Relaxed structures: amorphous Co43Fe29Zr15Ta13

A learned potential made each cell by melting and quenching, and DFT then relaxed it at 0 K.

A cell of the glass, with its volume free (43 Co, 29 Fe, 13 Ta and 15 Zr atoms), relaxed in r2SCAN:
100
Lattice="11.1286 0 0 0 11.1286 0 0 0 11.1286" pbc="T T T"
Ta 0.719 1.125 0.101
Co 4.673 2.278 0.057
Co 1.468 5.443 0.493
Fe 5.399 6.564 0.486
Fe 6.3 9.493 0.511
Co 0.234 3.354 0.617
Co 2.439 9.682 0.695
Ta 6.28 3.954 0.814
Zr 7.059 1.091 0.873
Fe 3.012 7.283 1.02
Fe 0.15 9.809 1.056
Fe 4.511 0.021 1.152
Co 9.641 1.109 1.332
Co 3.806 4.871 1.293
Co 8.049 5.545 1.262
Fe 0.569 7.472 1.337
Ta 8.743 9.851 1.483
Co 9.366 7.485 1.631
Fe 3.054 2.14 1.694
Co 4.572 8.902 1.924
Co 1.883 0.287 2.268
Zr 10.39 5.03 2.33
Co 1.798 3.948 2.393
Co 8.167 3.179 2.608
Zr 6.841 7.696 2.629
Co 5.243 2.577 2.75
Fe 6.476 10.475 2.776
Co 6.087 5.13 2.945
Ta 0.066 2.094 2.961
Fe 4.288 6.696 3.027
Zr 2.231 9.024 3.25
Co 10.797 10.562 3.261
Ta 1.773 6.188 3.431
Fe 10.628 8.021 3.529
Fe 8.806 0.782 3.598
Zr 4.226 0.302 3.882
Fe 8.353 5.873 3.867
Fe 8.617 9.361 4.086
Co 6.698 1.398 4.238
Fe 2.369 2.206 4.154
Co 4.991 8.744 4.327
Co 9.51 3.644 4.571
Fe 6.883 3.772 4.588
Co 1.438 0.019 4.706
Zr 3.813 4.372 4.672
Fe 0.851 3.967 4.777
Co 10.73 6.009 4.989
Co 6.662 10.14 5.01
Fe 5.786 6.201 5.199
Co 3.448 7.286 5.289
Co 7.383 7.735 5.373
Co 5.003 2.405 5.524
Fe 1.146 8.236 5.542
Fe 10.409 9.959 5.594
Co 9.574 7.704 5.793
Co 8.453 0.327 5.917
Fe 3.251 9.771 5.927
Co 8.135 5.248 6.03
Zr 10.808 1.604 6.16
Co 8.176 2.645 6.265
Ta 2.916 1.406 6.477
Ta 1.845 5.799 6.521
Fe 7.996 9.47 6.882
Co 1.225 10.399 6.941
Zr 5.899 0.568 7.044
Co 1.31 3.351 7.091
Ta 10.302 4.678 7.058
Zr 5.396 8.53 7.107
Fe 4.342 6.115 7.317
Zr 6.108 4.106 7.376
Co 2.74 8.181 7.716
Co 3.386 3.956 7.775
Zr 11.115 7.63 7.934
Fe 9.9 10.051 8.018
Zr 8.01 6.867 8.088
Co 3.58 10.711 8.163
Ta 8.475 1.307 8.491
Co 8.565 3.854 8.527
Co 1.898 1.491 8.682
Co 4.413 2.072 8.669
Co 10.876 0.881 8.765
Co 1.093 5.224 8.878
Fe 10.943 3.129 9.139
Co 5.698 6.718 9.221
Ta 7.566 9.656 9.474
Zr 1.235 9.937 9.48
Ta 3.166 6.149 9.65
Fe 6.572 2.574 9.651
Fe 5.576 0.218 9.821
Co 4.906 4.418 9.831
Co 7.306 5.1 10.036
Zr 4.263 8.922 10.093
Ta 2.484 3.386 10.281
Co 1.254 7.562 10.274
Fe 9.858 8.511 10.339
Fe 3.185 0.598 10.414
Zr 10.124 5.786 10.356
Fe 9.63 10.978 10.399
Co 7.687 7.485 10.92
Ta 9.029 3.086 11.063

A cell of the glass, with its volume free (43 Co, 29 Fe, 13 Ta and 15 Zr atoms), relaxed in r2SCAN:
100
Lattice="11.1234 0 0 0 11.1234 0 0 0 11.1234" pbc="T T T"
Co 6.709 1.291 0.042
Co 7.57 5.703 0.231
Co 2.467 6.308 0.159
Co 0.528 10.085 0.242
Zr 5.288 6.805 0.282
Fe 10.951 3.229 0.486
Co 2.741 8.753 0.553
Co 3.818 4.373 0.755
Co 7.545 10.106 0.811
Fe 2.375 0.175 0.878
Fe 8.184 3.134 0.951
Co 2.027 2.623 1.264
Co 9.685 5.288 1.327
Fe 4.179 1.611 1.439
Zr 0.332 7.545 1.397
Co 0.16 1.081 1.685
Fe 1.342 4.887 1.685
Co 5.621 8.871 1.886
Fe 9.883 9.983 1.854
Co 6.068 2.652 1.996
Zr 8.123 7.708 2.15
Co 5.991 0.07 2.314
Ta 8.224 0.991 2.453
Ta 6.861 4.919 2.459
Ta 3.377 7.183 2.477
Fe 1.093 9.884 2.619
Ta 3.652 10.175 2.786
Co 2.158 1.189 3.218
Zr 9.785 3.293 3.267
Zr 3.794 3.97 3.287
Co 10.69 5.746 3.296
Co 5.695 6.778 3.262
Co 1.252 3.442 3.587
Co 10.591 0.177 3.746
Co 4.568 1.459 3.702
Fe 8.419 10.034 3.887
Fe 1.759 5.95 4.008
Co 7.089 2.749 4.064
Fe 8.573 5.921 4.267
Fe 2.423 8.377 4.536
Ta 5.922 9.132 4.476
Co 6.57 0.465 4.637
Zr 10.812 8.036 4.69
Co 5.66 4.703 4.868
Co 3.997 6.475 4.878
Co 8.875 1.2 5.125
Co 0.161 1.844 5.217
Ta 1.592 10.623 5.197
Co 4.006 10.943 5.195
Co 8.32 8.238 5.332
Fe 2.448 2.082 5.468
Co 2.743 4.357 5.793
Zr 0.145 4.769 5.77
Zr 5.083 2.453 6.038
Fe 10.188 10.388 5.992
Zr 8.058 4.003 6.135
Zr 6.45 6.63 6.056
Co 2 6.856 6.323
Co 7.857 10.354 6.358
Ta 4.013 8.587 6.536
Fe 9.158 6.453 6.671
Co 7.351 1.501 6.874
Co 9.902 2.46 6.939
Fe 5.629 10.847 6.886
Fe 4.124 5.618 7.1
Fe 1.086 9.018 7.291
Fe 0.562 0.637 7.357
Fe 1.223 2.869 7.573
Fe 6.717 8.665 7.579
Zr 3.196 0.432 7.755
Co 0.174 6.751 7.807
Co 5.937 4.191 7.942
Fe 9.322 0.475 8.002
Co 1.871 5.037 8.039
Fe 3.543 3.217 8.113
Fe 9.958 4.717 8.116
Zr 9.368 8.587 8.075
Co 5.519 1.607 8.731
Fe 5.398 6.98 8.655
Ta 7.605 5.808 8.845
Fe 4.763 9.38 8.76
Ta 7.929 2.671 8.946
Zr 2.747 7.431 9.025
Co 11.035 10.388 9.051
Ta 7.189 10.748 9.116
Co 10.66 2.743 9.211
Fe 4.063 5.112 9.547
Co 2.332 9.992 9.627
Co 0.403 8.135 9.892
Ta 1.262 1.261 10.087
Fe 2.07 3.77 10.219
Ta 0.31 5.494 10.172
Fe 3.779 2.074 10.284
Co 9.161 4.295 10.337
Co 7.197 8.312 10.258
Fe 9.377 6.963 10.546
Ta 5.934 3.75 10.718
Co 9.429 9.247 10.743
Zr 9.459 0.816 10.855
Zr 4.844 10.486 11.018

A cell of the glass, with its volume free (43 Co, 29 Fe, 13 Ta and 15 Zr atoms), relaxed in r2SCAN:
100
Lattice="11.1132 0 0 0 11.1132 0 0 0 11.1132" pbc="T T T"
Fe 3.267 0.101 0.067
Fe 0.811 1.084 0.122
Co 6.935 5.502 0.218
Co 2.796 2.601 0.474
Co 1.992 4.825 0.5
Co 7.129 3.25 0.651
Co 4.63 4.151 0.654
Fe 1.434 7.117 0.736
Fe 5.801 10.556 0.687
Co 7.552 0.943 0.872
Zr 8.545 9.479 0.861
Fe 4.944 1.792 1.184
Ta 0.779 9.761 1.183
Zr 3.65 8.742 1.527
Fe 10.027 0.493 1.576
Ta 0.177 3.067 1.635
Co 5.456 6.603 1.63
Co 10.239 7.501 1.678
Co 2.285 0.947 2.128
Fe 9.067 4.863 2.137
Fe 7.806 6.931 2.064
Co 8.878 2.5 2.427
Fe 0.477 5.58 2.37
Co 6.242 8.93 2.381
Zr 3.278 5.766 2.626
Co 6.56 1.804 2.795
Zr 6.388 4.294 2.917
Fe 4.041 2.909 2.972
Ta 4.676 0.026 3.118
Fe 10.278 9.493 3.054
Co 1.843 3.475 3.264
Ta 8.072 11.11 3.449
Fe 1.399 7.857 3.481
Zr 0.03 1.098 3.904
Co 10.344 6.848 3.914
Co 8.305 8.322 3.908
Fe 2.055 10.322 3.891
Fe 3.856 8.748 4.08
Zr 5.808 6.932 4.258
Ta 10.285 4.129 4.351
Co 8.233 5.651 4.375
Fe 2.911 1.56 4.536
Fe 6.203 9.604 4.607
Co 8.335 2.587 4.734
Fe 1.403 5.406 4.692
Co 4.03 4.368 4.935
Zr 5.875 1.921 5.206
Co 3.145 6.83 5.326
Ta 10.917 9.369 5.412
Co 9.217 0.602 5.626
Co 1.422 3.155 5.552
Co 4.081 10.858 5.646
Co 6.564 4.789 5.738
Co 8.491 9.536 5.913
Co 2.287 9.048 5.972
Ta 9.383 6.964 6.213
Co 0.865 7.063 6.293
Fe 4.609 8.462 6.341
Fe 10.417 2.422 6.513
Co 6.913 7.627 6.489
Zr 1.413 0.515 6.7
Co 8.653 4.269 6.663
Co 11.033 4.9 6.72
Co 2.384 5.139 6.894
Ta 6.45 10.211 6.986
Zr 3.669 2.758 7.079
Ta 4.744 5.819 7.211
Co 5.294 0.992 7.588
Co 6.138 3.499 7.597
Co 10.147 10.781 7.568
Zr 8.074 1.695 7.795
Co 2.919 7.529 7.83
Fe 1.224 3.281 7.919
Ta 0.601 8.773 8.102
Ta 3.641 10.195 8.214
Zr 7.574 5.954 8.48
Co 10.148 6.673 8.54
Fe 5.601 8.12 8.548
Fe 10.009 3.883 8.61
Zr 8.63 8.949 8.656
Fe 10.928 1.489 8.866
Ta 1.292 5.901 9.03
Co 2.471 1.624 9.305
Co 6.292 10.339 9.433
Co 7.804 3.713 9.504
Fe 3.174 3.987 9.538
Fe 1.361 10.702 9.472
Fe 5.555 4.478 9.602
Co 8.245 0.236 9.919
Zr 5.467 1.785 9.873
Co 2.194 8.594 10.15
Fe 0.798 3.319 10.222
Co 10.353 10.576 10.214
Co 4.43 9.295 10.277
Zr 4.021 6.522 10.391
Co 10.809 8.116 10.466
Ta 9.375 2.29 10.796
Fe 8.522 7.168 10.762
Zr 10.169 5.326 10.93
Fe 6.344 8.075 11.026

A cell of the glass, with its volume free (43 Co, 29 Fe, 13 Ta and 15 Zr atoms), relaxed in r2SCAN:
100
Lattice="11.1144 0 0 0 11.1144 0 0 0 11.1144" pbc="T T T"
Fe 4.035 0.784 0.026
Co 6.203 10.196 0.074
Co 0.233 2.752 0.189
Zr 2.725 3.469 0.154
Fe 2.909 6.239 0.199
Fe 10.785 0.441 0.272
Zr 3.716 8.852 0.442
Co 10.357 9.216 0.59
Fe 0.612 5.308 0.696
Co 5.835 7.606 0.723
Co 7.953 8.56 0.837
Fe 1.91 10.575 0.881
Co 6.802 3.558 0.964
Co 7.473 5.95 1.014
Fe 6.413 1.068 1.238
Co 8.576 0.043 1.477
Co 4.538 2.429 1.515
Ta 9.39 4.437 1.508
Zr 1.037 7.844 1.826
Co 1.852 1.448 1.918
Co 9.527 7.166 1.997
Co 10.387 1.906 2.143
Zr 5.077 5.099 2.192
Co 6.3 9.697 2.321
Co 0.855 3.679 2.405
Fe 0.026 10.765 2.523
Fe 8.107 2.262 2.578
Co 2.386 5.542 2.583
Ta 4.267 0.076 2.831
Fe 6.992 7.444 2.863
Co 2.207 9.764 3.042
Co 0.004 5.792 3.237
Zr 4.157 7.899 3.219
Ta 8.819 9.435 3.248
Co 5.858 2.431 3.41
Co 7.292 4.326 3.503
Ta 3.238 3.006 3.579
Fe 7.019 0.377 3.807
Co 8.749 6.036 3.777
Fe 9.47 0.851 4.025
Fe 10.64 7.95 4.06
Fe 0.727 2.055 4.341
Zr 9.885 3.623 4.4
Co 1.387 4.658 4.632
Fe 2.49 0.742 4.665
Fe 3.58 5.496 4.729
Ta 1.744 7.61 5.011
Ta 6.092 9.394 4.964
Co 3.558 9.699 5.013
Co 8.332 7.87 5.147
Zr 0.413 10.42 5.133
Fe 5.336 3.826 5.206
Zr 6.199 6.346 5.233
Ta 7.588 2.247 5.626
Fe 8.776 10.557 5.748
Zr 4.717 1.094 5.815
Co 8.23 4.886 5.936
Ta 10.525 6.051 6.074
Co 3.973 7.596 6.114
Co 10.286 1.504 6.312
Fe 2.96 3.288 6.302
Fe 10.201 8.517 6.316
Co 6.822 0.054 6.619
Fe 0.649 3.687 6.596
Co 2.087 5.766 6.743
Co 1.458 1.459 6.997
Fe 4.375 5.329 7.107
Co 5.018 9.452 7.336
Zr 2.595 10.199 7.268
Co 1.124 8.046 7.513
Zr 7.707 8.642 7.489
Co 5.091 3.159 7.619
Ta 9.47 3.503 7.703
Co 10.503 10.434 7.66
Fe 6.834 5.041 7.772
Co 5.619 7.157 7.771
Co 8.556 0.894 7.895
Fe 9.039 5.984 8.291
Fe 7.135 2.738 8.393
Co 10.179 8.004 8.649
Fe 3.424 1.935 8.691
Ta 3.181 7.438 8.712
Co 3.092 4.395 8.812
Ta 0.712 5.612 8.83
Fe 1.08 2.977 8.89
Zr 5.867 0.384 8.962
Co 10.659 1.176 9.102
Fe 5.635 8.652 9.559
Ta 0.87 9.732 9.65
Co 3.574 10.238 9.55
Co 7.443 7.174 9.784
Zr 8.787 10.082 9.933
Co 10.237 4.193 10.038
Zr 5.302 5.548 10.048
Fe 1.766 1.005 10.144
Co 7.907 4.649 10.098
Fe 5.432 2.811 10.257
Co 1.084 7.45 10.331
Zr 8.532 2.092 10.679
Ta 9.712 6.776 10.756
